Relaxed structures from a DFT study of an O vacancy in amorphous In-Ga-Zn oxide (In:Ga:Zn = 3:2:1)

They can include metastable forms and reference structures, such as a clean host or a free molecule. Learned potentials proposed many of the starting structures, and made any amorphous part.

A periodic cell (Ga24In36O101Zn12, charge +2), relaxed in HSE06:
173
Lattice="13.0718 0 0 0 13.0718 0 0 0 13.0718" pbc="T T T"
In 4.585 5.955 0.025
O 9.008 1.494 0.289
O 11.028 3.811 0.335
O 9.538 6.579 0.295
O 2.168 10.71 0.336
In 2.338 12.789 0.285
O 3.608 2.649 0.358
In 12.656 2.589 0.446
Ga 11.139 5.628 0.409
O 4.491 13.01 0.387
Zn 9.666 8.488 0.542
Ga 5.942 8.905 0.483
O 7.802 9.181 0.591
Zn 9.192 3.379 0.766
O 6.565 6.093 0.908
O 11.724 0.876 1.212
Ga 4.89 1.593 1.184
Ga 2.348 3.708 1.232
Ga 1.08 9.489 1.183
O 2.978 5.524 1.26
Ga 5.521 11.772 1.367
O 7.272 12.251 1.463
O 12.68 10.631 1.604
O 1.004 7.724 1.706
O 0.597 3.231 2.202
O 11.654 5.907 2.155
O 2.022 0.222 2.291
O 5.664 8.874 2.316
O 9.855 9.066 2.443
O 8.596 3.97 2.527
O 4.338 11.261 2.597
In 7.224 5.501 2.804
O 5.131 1.198 2.94
Ga 11.443 0.672 3.03
O 3.015 3.459 3.011
O 1.986 9.816 2.987
In 7.684 9.023 3.11
In 11.253 10.425 3.135
O 10.321 12.313 3.05
Zn 8.341 12.623 3.095
Ga 4.003 9.371 3.193
O 8.427 7.041 3.332
In 1.187 11.716 3.346
In 10.538 7.189 3.36
In 12.606 4.635 3.487
In 3.388 5.628 3.471
O 11.034 2.421 3.598
In 1.486 1.912 3.68
O 5.486 4.96 3.733
O 3.308 7.666 3.669
Ga 9.242 2.841 3.788
In 1.141 7.939 3.835
O 8.188 1.34 3.925
O 7.78 10.959 3.938
O 13.008 0.514 4.032
O 12.086 8.533 4.025
O 1.225 5.811 4.136
In 4.228 12.539 4.181
In 4.577 2.777 4.264
O 12.638 11.148 4.583
O 11.148 5.703 4.758
O 3.124 1.332 4.869
O 4.356 10.075 4.853
O 0.239 3.331 5.085
O 2.358 11.78 5.168
O 7.334 8.796 5.267
O 3.539 4.66 5.443
O 9.477 3.135 5.645
Ga 7.903 10.55 5.721
In 11.508 2.421 5.823
O 5.91 2.917 5.821
Zn 12.464 9.575 5.817
In 7.592 1.611 5.874
Zn 2.701 9.917 5.893
Ga 12.7 12.599 5.872
In 1.548 4.815 6.043
In 5.539 5.103 6.022
O 1.19 8.705 6.047
Zn 5.449 9.145 6.039
O 11.053 0.41 6.068
O 4.984 12.836 6.137
O 7.569 5.512 6.193
Ga 11.506 6.292 6.417
O 9.581 10.322 6.426
O 7.908 12.603 6.362
O 5.324 7.221 6.476
Zn 7.439 7.364 6.522
In 2.868 0.121 6.672
O 0.824 0.68 6.723
O 11.616 8.084 6.944
O 0.071 5.826 7.077
O 12.262 11.195 7.108
In 8.771 4.319 7.313
O 6.627 10.434 7.288
In 9.973 12.181 7.278
Ga 6.27 12.256 7.287
O 3.839 9.242 7.489
O 7.992 2.432 7.743
O 10.452 5.479 7.716
O 11.949 2.698 7.91
O 1.984 3.939 7.878
Ga 4.179 7.321 7.933
In 0.645 7.846 8
In 10.05 8.935 7.964
O 3.155 1.51 8.198
In 0.909 2.146 8.22
O 4.856 5.269 8.156
O 8.107 8.072 8.271
In 3.946 3.389 8.446
O 2.473 6.821 8.38
O 2.93 11.985 8.479
O 6.547 0.054 8.862
O 9.419 0.179 8.948
Ga 3.67 10.371 8.928
In 11.926 4.717 9.034
Ga 12.289 11.102 8.964
Ga 6.944 1.829 9.11
O 10.461 10.665 9.085
O 8.101 4.976 9.329
In 6.693 9.314 9.305
O 0.032 9.482 9.439
O 12.338 12.931 9.358
In 10.861 1.501 9.496
O 5.712 3.108 9.521
O 5.256 7.658 9.482
O 13.03 6.539 9.627
Ga 3.02 0.325 9.763
In 1.835 5.404 9.836
Zn 8.846 6.82 9.752
O 5.254 10.727 9.825
In 6.109 5.63 9.852
O 10.373 7.939 9.871
Zn 8.074 12.277 9.922
O 10.431 3.509 9.96
O 1.363 1.244 10.086
O 0.402 3.769 10.072
O 2.8 9.325 10.134
O 3.033 3.577 10.484
O 8.006 2.079 10.646
Ga 8.774 3.778 10.629
O 8.021 10.384 10.604
O 4.511 0.932 10.697
Zn 9.837 9.761 10.736
Zn 3.804 7.955 10.945
In 12.213 7.971 11.027
Ga 13.068 0.248 11.088
O 7.446 6.901 11.105
Ga 1.518 2.812 11.292
O 2.819 12.144 11.258
In 1.579 10.342 11.38
In 5.054 12.109 11.419
In 4.785 2.864 11.513
O 2.68 6.391 11.534
O 11.48 1.204 11.559
O 5.373 4.863 11.607
O 12.987 11.582 11.644
O 7.171 12.726 11.664
Ga 7.542 1.334 12.314
O 8.385 4.318 12.304
O 0.71 8.684 12.332
O 10.866 9.214 12.264
O 12.381 6.305 12.354
O 1.002 1.244 12.516
O 4.736 7.943 12.647
Ga 7.881 6.053 12.666
O 1.176 3.919 12.8
O 9.991 11.814 12.756
O 5.697 10.666 12.919
In 7.986 11.148 12.863
Ga 10.476 0.483 12.981
Zn 11.738 10.837 12.951
O 6.161 2.223 13.056
In 1.252 6.624 13.061

A periodic cell (Ga24In36O101Zn12, charge +2), relaxed in r2SCAN:
173
Lattice="13.0718 0 0 0 13.0718 0 0 0 13.0718" pbc="T T T"
In 1.252 6.393 0.002
In 2.432 0.196 0.208
O 8.93 1.588 0.33
O 10.944 3.958 0.293
O 9.488 6.747 0.287
O 3.384 2.375 0.364
In 12.511 2.685 0.458
Ga 11.059 5.779 0.496
Ga 5.935 8.844 0.451
O 4.588 13.045 0.451
Zn 9.122 3.494 0.725
Zn 9.749 8.62 0.651
O 7.797 9.175 0.711
O 6.53 6.265 0.791
Ga 4.916 1.656 1.238
Ga 2.289 3.655 1.224
O 3.027 5.449 1.21
O 11.637 0.932 1.266
Ga 0.765 9.184 1.264
Ga 5.529 11.78 1.414
O 7.3 12.227 1.515
O 12.551 10.469 1.609
O 0.785 7.429 1.773
O 1.864 0.253 2.186
O 0.516 3.247 2.194
O 11.425 5.948 2.277
O 5.6 8.754 2.265
O 8.545 4.006 2.499
O 9.769 9.116 2.61
O 2.003 9.781 2.628
O 4.298 11.195 2.589
In 7.124 5.501 2.654
O 5.243 1.311 2.961
O 2.971 3.415 2.965
In 7.601 9.059 3.011
Ga 11.385 0.664 3.079
Ga 3.95 9.232 3.076
O 10.224 12.307 3.179
Zn 8.239 12.726 3.159
In 11.262 10.436 3.291
In 3.333 5.534 3.444
O 8.263 7.007 3.438
In 1.415 11.697 3.366
In 12.499 4.611 3.499
O 3.203 7.587 3.547
O 10.97 2.436 3.613
In 1.393 1.923 3.7
O 5.443 4.901 3.675
In 10.444 7.202 3.69
Ga 9.188 2.908 3.797
In 1.092 7.809 3.874
O 8.087 1.436 3.96
O 12.944 0.502 4.083
O 12.129 8.534 4.097
O 7.102 11.32 4.068
O 1.194 5.707 4.152
In 4.476 2.685 4.316
In 4.931 11.821 4.444
O 12.819 11.118 4.589
O 4.46 9.778 4.793
O 11.193 5.518 4.869
O 2.909 1.54 5.038
O 0.194 3.263 5.101
O 7.353 8.917 5.102
O 2.619 11.621 5.13
O 3.495 4.596 5.443
Zn 8.003 7.17 5.569
O 9.41 3.139 5.67
Ga 7.812 10.678 5.673
In 11.452 2.429 5.843
In 7.491 1.71 5.917
In 5.512 5.206 5.894
O 9.858 7.58 5.854
Zn 12.622 9.553 5.88
Zn 2.815 9.768 5.909
Ga 12.685 12.57 5.895
O 7.546 5.413 6.043
O 1.316 8.567 5.966
O 11.048 0.392 6.138
O 5.651 2.909 6.086
In 1.462 4.737 6.051
Zn 5.623 9.019 6.157
O 9.573 10.534 6.153
O 5.043 12.917 6.187
O 5.099 7.197 6.266
Ga 11.3 6.44 6.468
O 7.869 12.762 6.458
In 2.877 0.079 6.552
O 0.831 0.555 6.817
O 12.985 5.698 7.127
O 6.589 10.508 7.139
O 12.421 11.128 7.126
O 11.904 8.196 7.203
In 8.748 4.368 7.322
In 9.82 12.27 7.312
Ga 6.277 12.288 7.403
O 3.903 9.22 7.49
In 9.909 8.917 7.586
O 7.996 2.465 7.792
Ga 4.19 7.264 7.849
O 11.932 2.665 7.93
In 4.167 3.263 7.872
O 2.075 3.898 7.87
O 10.351 5.582 7.875
In 0.688 7.629 7.936
O 3.171 1.472 8.126
O 4.876 5.25 8.05
In 0.934 2.122 8.23
O 2.502 6.735 8.32
O 8.06 8.171 8.335
O 3.08 11.954 8.54
O 10.287 10.633 8.866
Ga 12.121 11.088 8.931
O 6.492 0.024 9.009
In 11.941 4.741 8.993
Ga 3.782 10.307 8.951
O 9.316 0.227 9.056
Ga 6.982 1.804 9.15
O 8.038 4.996 9.33
O 5.609 2.99 9.408
In 10.812 1.541 9.532
Zn 8.935 6.793 9.503
O 5.125 7.556 9.492
O 12.174 12.851 9.524
Ga 3.049 0.367 9.658
O 0.079 6.52 9.715
In 1.957 5.272 9.757
In 6.055 5.6 9.761
O 10.42 7.932 9.823
In 6.769 8.981 9.766
O 12.949 9.735 9.879
O 5.335 10.548 9.945
O 10.407 3.558 9.972
O 0.379 3.685 10.012
O 2.687 9.338 10.048
Zn 8.051 12.22 10.024
O 1.364 1.104 10.084
O 2.968 3.534 10.567
Zn 9.845 9.654 10.592
O 7.945 2.167 10.713
Ga 8.76 3.848 10.651
O 4.366 0.829 10.819
O 8.071 10.383 10.808
Zn 3.645 7.965 10.893
O 7.439 7.12 10.978
In 12.179 7.978 11.02
Ga 12.998 0.284 11.152
In 1.411 10.414 11.244
Ga 1.443 2.869 11.322
In 4.745 2.837 11.386
O 5.412 4.827 11.542
O 2.693 6.348 11.518
In 5.029 12.017 11.476
O 11.42 1.294 11.619
O 2.831 11.933 11.668
O 7.12 12.76 11.731
O 0.108 11.824 12.128
O 8.35 4.498 12.281
O 10.866 9.284 12.26
Ga 7.462 1.381 12.355
O 12.329 6.451 12.442
O 0.884 1.472 12.484
O 4.717 7.99 12.523
O 0.97 8.825 12.528
Ga 7.883 6.264 12.56
O 1.105 4.091 12.832
O 9.971 11.887 12.808
In 8.001 11.149 12.898
Ga 10.398 0.56 13.026
O 6.072 2.344 13.027
In 4.542 5.98 12.955
O 5.71 10.637 12.984
Zn 11.683 10.921 12.973

A periodic cell (Ga24In36O101Zn12, charge +2), relaxed in HSE06:
173
Lattice="13.0718 0 0 0 13.0718 0 0 0 13.0718" pbc="T T T"
In 1.26 6.438 0.006
In 2.439 0.223 0.239
O 8.928 1.598 0.278
O 10.965 3.968 0.289
O 9.496 6.74 0.274
O 3.362 2.392 0.368
O 4.594 0.016 0.49
In 12.515 2.685 0.468
Ga 11.078 5.788 0.484
Ga 5.917 8.889 0.463
Zn 9.738 8.615 0.635
Zn 9.141 3.493 0.717
O 7.783 9.195 0.723
O 6.543 6.193 0.794
Ga 4.922 1.722 1.209
Ga 2.283 3.682 1.22
O 3.045 5.463 1.196
O 11.616 0.95 1.26
Ga 0.792 9.194 1.284
Ga 5.532 11.828 1.443
O 7.309 12.23 1.534
O 12.543 10.443 1.593
O 0.794 7.439 1.789
O 1.84 0.244 2.2
O 0.499 3.248 2.199
O 11.435 5.95 2.266
O 5.593 8.755 2.269
O 8.545 3.979 2.502
O 9.776 9.103 2.612
O 2.033 9.808 2.622
O 4.339 11.219 2.639
In 7.131 5.468 2.658
O 5.311 1.482 2.919
O 2.941 3.454 2.966
In 7.609 9.016 2.996
Ga 11.393 0.651 3.073
Ga 3.94 9.225 3.078
O 10.247 12.286 3.183
Zn 8.259 12.714 3.18
In 11.285 10.427 3.271
In 3.333 5.544 3.441
O 8.278 6.98 3.418
In 1.456 11.697 3.399
In 12.502 4.622 3.496
O 3.181 7.583 3.533
O 10.959 2.404 3.625
In 1.368 1.923 3.685
O 5.439 4.955 3.689
In 10.462 7.212 3.673
Ga 9.192 2.893 3.81
In 1.083 7.784 3.881
O 8.1 1.424 3.988
O 12.934 0.51 4.098
O 12.136 8.54 4.092
O 7.12 11.305 4.085
O 1.192 5.696 4.156
In 4.447 2.711 4.305
In 4.977 11.734 4.503
O 12.834 11.12 4.577
O 11.204 5.556 4.842
O 4.441 9.732 4.803
O 2.9 1.529 4.987
O 0.17 3.26 5.089
O 7.348 8.888 5.078
O 2.626 11.597 5.162
O 3.488 4.593 5.441
Zn 8.03 7.143 5.534
O 9.437 3.148 5.674
Ga 7.817 10.631 5.67
In 11.453 2.389 5.838
In 7.452 1.714 5.906
In 5.502 5.216 5.895
O 9.86 7.587 5.867
Zn 12.638 9.542 5.881
Zn 2.809 9.748 5.945
Ga 12.7 12.548 5.912
In 1.453 4.698 6.032
O 1.317 8.53 5.959
O 5.626 2.916 6.068
O 7.529 5.41 6.057
O 11.067 0.361 6.184
Zn 5.624 8.985 6.158
O 9.555 10.529 6.196
O 5.046 12.92 6.166
O 5.066 7.185 6.291
In 2.885 0.096 6.519
Ga 11.29 6.433 6.46
O 7.865 12.788 6.466
O 0.849 0.557 6.808
O 12.983 5.672 7.099
O 6.554 10.522 7.082
O 12.502 11.099 7.136
O 11.909 8.176 7.204
In 8.743 4.362 7.31
In 9.788 12.274 7.321
Ga 6.281 12.296 7.384
O 3.896 9.218 7.524
In 9.919 8.909 7.607
O 7.959 2.479 7.762
In 4.155 3.286 7.846
O 10.36 5.544 7.85
O 11.948 2.641 7.922
O 2.062 3.888 7.858
Ga 4.18 7.268 7.88
In 0.681 7.561 7.893
O 3.181 1.488 8.082
O 4.882 5.25 8.059
In 0.935 2.112 8.225
O 2.498 6.739 8.367
O 8.053 8.224 8.371
O 3.115 11.971 8.542
O 10.317 10.636 8.853
Ga 12.147 11.081 8.93
O 6.487 0.027 8.989
In 11.939 4.705 8.966
Ga 3.793 10.321 8.973
O 9.317 0.218 9.067
Ga 6.964 1.807 9.123
O 8.03 5.003 9.32
O 5.569 2.958 9.382
In 10.823 1.517 9.523
Zn 8.902 6.814 9.513
O 5.132 7.559 9.507
O 12.191 12.852 9.507
Ga 3.069 0.407 9.607
O 0.05 6.5 9.686
In 1.935 5.277 9.78
In 6.055 5.614 9.761
O 10.406 7.939 9.802
In 6.763 8.983 9.818
O 10.397 3.53 9.934
O 12.942 9.743 9.931
O 0.376 3.692 10.012
O 5.343 10.556 9.974
Zn 8.017 12.233 10.037
O 1.377 1.104 10.07
O 2.71 9.382 10.095
O 2.947 3.544 10.575
Ga 8.759 3.84 10.623
Zn 9.849 9.678 10.581
O 7.92 2.176 10.68
O 4.328 0.815 10.836
O 8.071 10.391 10.83
Zn 3.636 7.974 10.914
O 7.438 7.111 10.993
In 12.157 7.968 10.979
Ga 13.007 0.283 11.139
In 4.729 2.841 11.346
Ga 1.429 2.882 11.333
In 1.414 10.412 11.291
O 5.381 4.834 11.513
O 2.678 6.358 11.523
In 4.989 12.015 11.511
O 11.42 1.274 11.599
O 7.093 12.767 11.742
O 2.836 11.884 11.807
O 0.091 11.825 12.107
O 10.861 9.275 12.243
Ga 7.45 1.399 12.324
O 8.377 4.49 12.256
O 12.344 6.491 12.441
O 0.878 1.476 12.476
O 4.757 7.978 12.523
Ga 7.889 6.24 12.565
O 1.036 8.825 12.569
O 1.092 4.1 12.843
O 9.962 11.888 12.824
In 7.992 11.174 12.911
Ga 10.396 0.562 13.008
O 6.054 2.367 12.963
In 4.563 5.978 12.955
O 5.699 10.671 13.017
Zn 11.679 10.91 12.957

A periodic cell (Ga24In36O101Zn12, charge +2), relaxed in r2SCAN:
173
Lattice="13.0718 0 0 0 13.0718 0 0 0 13.0718" pbc="T T T"
In 1.285 6.407 0.011
In 2.428 0.192 0.201
O 10.961 3.974 0.236
O 9.517 6.74 0.244
O 8.959 1.609 0.303
O 3.399 2.367 0.394
O 4.588 13.024 0.417
In 12.536 2.727 0.451
Ga 11.091 5.787 0.477
Ga 5.968 8.866 0.463
Zn 9.771 8.613 0.591
Zn 9.143 3.511 0.706
O 7.835 9.2 0.675
O 6.561 6.258 0.798
O 11.677 0.97 1.24
Ga 4.926 1.61 1.223
Ga 2.322 3.658 1.247
O 3.077 5.442 1.238
Ga 0.808 9.202 1.285
Ga 5.588 11.788 1.405
O 7.315 12.363 1.426
O 12.633 10.555 1.685
O 0.829 7.441 1.774
O 1.942 0.187 2.2
O 0.567 3.227 2.193
O 11.477 5.909 2.258
O 5.638 8.808 2.275
O 8.597 4.026 2.489
O 9.85 9.037 2.54
O 4.308 11.235 2.523
In 7.165 5.513 2.664
O 2.001 9.796 2.672
Ga 11.426 0.69 3.048
O 5.162 1.204 2.979
O 2.995 3.404 3.004
In 7.671 9.088 3.005
Ga 4.015 9.329 3.13
O 10.28 12.345 3.092
Zn 8.306 12.734 3.107
In 11.179 10.425 3.295
In 1.136 11.66 3.271
O 8.321 7.008 3.424
In 12.568 4.603 3.498
In 3.38 5.575 3.45
O 11.034 2.449 3.62
O 3.275 7.64 3.567
In 1.453 1.878 3.691
O 5.473 4.889 3.679
In 10.501 7.177 3.665
Ga 9.245 2.922 3.782
O 7.619 11.076 3.845
O 8.115 1.464 3.906
In 1.151 7.841 3.877
O 12.99 0.466 4.034
O 12.171 8.514 4.082
O 1.257 5.723 4.151
In 4.248 12.405 4.211
In 4.519 2.729 4.323
O 12.648 11.118 4.622
O 4.391 10.053 4.791
O 3.089 1.24 4.854
O 11.252 5.496 4.863
O 0.286 3.234 5.091
O 7.285 8.835 5.109
O 2.324 11.687 5.125
O 3.53 4.544 5.446
Zn 8.031 7.157 5.562
Ga 7.855 10.583 5.598
O 9.459 3.138 5.66
In 11.512 2.423 5.849
O 9.891 7.57 5.834
In 7.549 1.741 5.883
In 5.527 5.249 5.917
Zn 12.627 9.544 5.873
Zn 2.778 9.854 5.88
Ga 12.716 12.557 5.93
O 7.566 5.396 6.03
O 1.337 8.577 5.967
Zn 5.539 9.117 6.037
O 5.682 2.894 6.078
In 1.495 4.759 6.053
O 11.081 0.383 6.161
O 5.055 7.244 6.225
O 9.614 10.506 6.159
O 4.916 12.825 6.163
O 7.854 12.773 6.33
Ga 11.331 6.442 6.453
In 2.811 0.031 6.679
O 0.817 0.683 6.771
O 13.018 5.709 7.121
O 6.66 10.496 7.101
O 11.925 8.2 7.204
O 12.637 11.121 7.165
In 8.781 4.374 7.322
Ga 6.263 12.269 7.259
In 9.763 12.276 7.264
O 3.885 9.275 7.474
In 9.935 8.907 7.59
O 8.03 2.471 7.776
Ga 4.2 7.337 7.831
O 11.957 2.696 7.932
In 4.196 3.273 7.892
O 2.114 3.933 7.876
O 10.384 5.591 7.864
In 0.717 7.642 7.92
O 4.909 5.273 8.043
O 3.162 1.49 8.164
In 0.955 2.179 8.267
O 2.534 6.765 8.329
O 8.096 8.156 8.332
O 3.004 11.963 8.588
O 10.336 10.652 8.832
O 6.513 0.014 8.885
Ga 12.16 11.112 8.92
O 9.322 0.233 9.017
In 11.956 4.761 9.005
Ga 3.782 10.332 8.952
Ga 6.994 1.786 9.111
O 8.064 5.01 9.321
O 5.648 3.004 9.39
In 10.825 1.536 9.511
Zn 8.958 6.807 9.533
O 5.149 7.601 9.47
O 12.204 12.867 9.536
Ga 3.043 0.368 9.735
O 0.104 6.543 9.708
In 6.794 9.027 9.703
In 1.991 5.307 9.767
In 6.087 5.647 9.751
O 10.444 7.953 9.835
O 12.962 9.77 9.914
O 5.348 10.582 9.922
O 10.414 3.555 9.956
O 0.412 3.723 10.022
Zn 8.024 12.22 9.951
O 1.369 1.149 10.111
O 2.718 9.358 10.076
O 3.003 3.558 10.583
Ga 8.761 3.837 10.633
Zn 9.895 9.701 10.577
O 7.935 2.161 10.695
O 4.447 0.861 10.785
O 8.104 10.4 10.766
Zn 3.692 7.992 10.908
O 7.449 7.122 10.971
In 12.211 8.004 11.016
Ga 13.012 0.313 11.167
In 1.43 10.45 11.242
Ga 1.475 2.902 11.337
In 4.799 2.859 11.372
O 5.439 4.851 11.529
O 2.725 6.374 11.532
In 5.065 12.038 11.464
O 11.436 1.313 11.603
O 2.835 12.031 11.558
O 7.148 12.767 11.678
O 0.168 11.876 12.185
O 8.349 4.488 12.264
O 10.919 9.329 12.256
Ga 7.482 1.372 12.351
O 12.367 6.483 12.441
O 0.907 1.508 12.501
Ga 7.896 6.256 12.547
O 4.755 7.997 12.536
O 0.999 8.882 12.55
O 1.143 4.124 12.848
O 10.013 11.9 12.813
In 8.033 11.172 12.869
Ga 10.426 0.579 13.015
O 6.093 2.334 13.049
In 4.577 5.989 12.965
O 5.748 10.652 12.965
Zn 11.734 10.949 13.013

A periodic cell (Ga24In36O101Zn12, charge +2), relaxed in HSE06:
173
Lattice="13.0718 0 0 0 13.0718 0 0 0 13.0718" pbc="T T T"
In 1.294 6.44 0.017
In 2.423 0.213 0.213
O 10.985 3.982 0.237
O 9.528 6.731 0.228
O 8.952 1.616 0.256
O 3.374 2.361 0.412
O 4.584 13.037 0.438
In 12.543 2.731 0.472
Ga 11.112 5.795 0.465
Ga 5.958 8.895 0.474
Zn 9.762 8.607 0.578
Zn 9.161 3.509 0.694
O 7.828 9.218 0.68
O 6.577 6.192 0.803
O 11.651 0.994 1.234
Ga 4.917 1.63 1.216
Ga 2.322 3.674 1.25
O 3.103 5.442 1.231
Ga 0.839 9.213 1.308
Ga 5.592 11.81 1.414
O 7.321 12.354 1.44
O 12.646 10.549 1.685
O 0.848 7.448 1.785
O 1.927 0.176 2.201
O 0.563 3.231 2.204
O 11.494 5.912 2.246
O 5.639 8.814 2.28
O 8.597 4.003 2.488
O 9.868 9.026 2.537
O 4.351 11.25 2.564
In 7.177 5.491 2.673
O 2.019 9.813 2.688
Ga 11.436 0.676 3.04
O 5.151 1.249 2.973
O 2.982 3.427 3.011
In 7.683 9.071 2.995
Ga 4.018 9.327 3.144
O 10.305 12.326 3.089
Zn 8.328 12.714 3.121
In 11.202 10.415 3.275
In 1.141 11.66 3.292
In 3.388 5.58 3.447
O 8.339 6.993 3.403
In 12.581 4.623 3.498
O 11.025 2.414 3.637
In 10.52 7.185 3.647
O 3.269 7.632 3.554
In 1.441 1.875 3.681
O 5.477 4.918 3.691
Ga 9.248 2.904 3.784
O 7.679 11.035 3.844
O 8.115 1.457 3.916
In 1.158 7.828 3.883
O 12.995 0.462 4.029
O 12.184 8.515 4.074
O 1.264 5.718 4.155
In 4.223 12.436 4.209
In 4.5 2.744 4.322
O 12.648 11.117 4.624
O 3.074 1.25 4.84
O 11.264 5.529 4.837
O 4.368 10.032 4.803
O 0.267 3.23 5.079
O 7.274 8.802 5.088
O 2.33 11.697 5.133
O 3.529 4.548 5.447
Zn 8.057 7.135 5.528
Ga 7.86 10.53 5.59
O 9.47 3.141 5.66
In 11.508 2.396 5.846
O 9.895 7.576 5.846
In 7.533 1.76 5.872
In 5.516 5.267 5.923
Zn 12.636 9.533 5.875
Zn 2.774 9.851 5.901
In 1.491 4.725 6.036
O 7.549 5.395 6.04
O 1.339 8.556 5.962
Zn 5.532 9.102 6.029
Ga 12.725 12.538 5.953
O 5.667 2.898 6.06
O 4.905 12.84 6.141
O 11.096 0.363 6.192
O 9.593 10.498 6.204
O 5.029 7.242 6.254
O 7.854 12.812 6.326
Ga 11.324 6.437 6.444
In 2.814 0.039 6.675
O 0.827 0.676 6.774
O 6.64 10.514 7.045
O 13.021 5.689 7.09
O 11.929 8.183 7.207
O 12.686 11.099 7.176
Ga 6.266 12.283 7.217
In 8.771 4.375 7.313
In 9.737 12.28 7.261
O 3.87 9.282 7.506
In 9.942 8.901 7.612
O 8 2.491 7.757
O 10.397 5.549 7.836
O 11.973 2.674 7.924
In 4.186 3.29 7.87
O 2.105 3.927 7.866
Ga 4.189 7.358 7.859
In 0.714 7.582 7.879
O 4.917 5.267 8.048
O 3.162 1.506 8.145
In 0.959 2.173 8.266
O 2.532 6.774 8.374
O 8.092 8.205 8.372
O 3.033 11.984 8.592
O 6.509 0.017 8.85
O 10.362 10.65 8.83
Ga 12.178 11.103 8.923
O 9.323 0.221 9.016
In 11.953 4.728 8.981
Ga 3.791 10.348 8.975
Ga 6.972 1.787 9.085
O 8.056 5.019 9.314
O 5.61 2.978 9.37
In 10.831 1.51 9.498
O 5.154 7.602 9.486
O 12.22 12.865 9.519
Zn 8.925 6.829 9.552
Ga 3.052 0.4 9.71
In 6.082 5.655 9.749
O 0.079 6.523 9.68
In 1.973 5.311 9.786
O 10.433 7.954 9.822
In 6.789 9.026 9.758
O 10.402 3.525 9.919
O 5.359 10.59 9.945
O 0.411 3.732 10.02
O 12.96 9.778 9.958
Zn 7.989 12.23 9.952
O 1.375 1.155 10.106
O 2.745 9.4 10.125
O 2.985 3.57 10.602
Ga 8.757 3.825 10.604
Zn 9.902 9.721 10.572
O 7.9 2.169 10.669
O 4.429 0.856 10.797
O 8.104 10.407 10.784
Zn 3.683 7.998 10.934
O 7.443 7.114 10.989
In 12.192 7.993 10.979
Ga 13.013 0.312 11.156
Ga 1.459 2.916 11.349
In 4.789 2.862 11.343
In 1.43 10.453 11.278
O 5.418 4.853 11.508
O 2.711 6.38 11.541
In 5.034 12.039 11.488
O 11.425 1.289 11.577
O 2.829 12.023 11.624
O 7.124 12.772 11.685
O 8.374 4.479 12.238
O 10.922 9.321 12.245
O 0.152 11.88 12.171
Ga 7.463 1.386 12.327
O 12.384 6.521 12.441
O 0.891 1.518 12.495
O 4.792 7.978 12.541
Ga 7.904 6.232 12.553
O 1.068 8.895 12.591
O 10.006 11.901 12.832
O 1.135 4.135 12.865
In 8.028 11.191 12.875
Ga 10.42 0.582 12.997
O 6.066 2.338 13.019
In 4.6 5.982 12.969
O 5.736 10.668 12.981
Zn 11.734 10.941 13.007
